Relaxed surfaces of RhSn4Th4 (P-43m)

Miller indices refer to the conventional cell with roughly a = 6.5 Å. A slab's termination, or an adsorbate's site, needn't be the most stable one. Unless it was free, the lattice is the bulk crystal's, which may come from another functional.

A (100) slab (2 Rh, 8 Sn and 8 Th atoms), relaxed in r2SCAN:
18
Lattice="6.5292 0 0 0 6.5292 0 0 0 25.4843" pbc="T T F"
Sn 4.918 1.611 7.781
Sn 1.611 4.918 7.781
Th 1.672 1.672 7.934
Th 4.857 4.857 7.934
Rh 0 0 9.417
Sn 1.606 1.606 11.129
Th 4.846 1.683 11.13
Th 1.683 4.846 11.13
Sn 4.923 4.923 11.129
Sn 4.923 1.606 14.356
Th 1.683 1.683 14.355
Th 4.846 4.846 14.355
Sn 1.606 4.923 14.356
Rh 0 0 16.067
Th 4.857 1.672 17.55
Th 1.672 4.857 17.55
Sn 1.611 1.611 17.704
Sn 4.918 4.918 17.704

A (310) slab (5 Rh, 20 Sn and 20 Th atoms), relaxed in r2SCAN:
45
Lattice="6.5292 0 0 0 20.6473 0 0 0 28.0974" pbc="T T F"
Sn 1.549 17.298 7.815
Th 4.758 17.276 7.952
Sn 4.886 14.228 8.774
Th 1.647 14.273 8.983
Rh 6.387 16.365 9.862
Sn 1.6 11.238 9.953
Th 4.856 11.329 10.105
Sn 4.91 18.576 10.824
Th 1.672 18.386 10.885
Sn 4.938 8.256 11.006
Th 1.706 8.237 11.17
Sn 1.633 5.121 11.907
Sn 1.596 15.416 11.968
Th 4.815 15.36 12.015
Th 4.871 5.256 12.098
Rh 0.073 10.221 12.124
Sn 4.986 2.122 12.859
Th 1.766 2.102 13.094
Sn 4.927 12.324 13.113
Th 1.688 12.402 13.096
Sn 1.646 19.623 13.846
Th 4.892 19.689 13.837
Rh 0.074 4.129 14.049
Th 4.892 9.217 14.26
Sn 1.646 9.283 14.251
Th 1.766 6.157 15.003
Th 1.688 16.504 15.001
Sn 4.927 16.582 14.984
Sn 4.986 6.137 15.238
Th 4.871 3.003 16
Rh 0.073 18.685 15.974
Sn 1.596 13.49 16.129
Th 4.815 13.546 16.083
Sn 1.633 3.137 16.19
Th 1.706 0.022 16.927
Sn 4.938 0.003 17.092
Th 1.672 10.52 17.213
Sn 4.91 10.33 17.274
Th 4.856 17.577 17.992
Sn 1.6 17.669 18.144
Rh 6.387 12.541 18.235
Th 1.647 14.633 19.114
Sn 4.886 14.678 19.324
Th 4.758 11.63 20.145
Sn 1.549 11.608 20.282
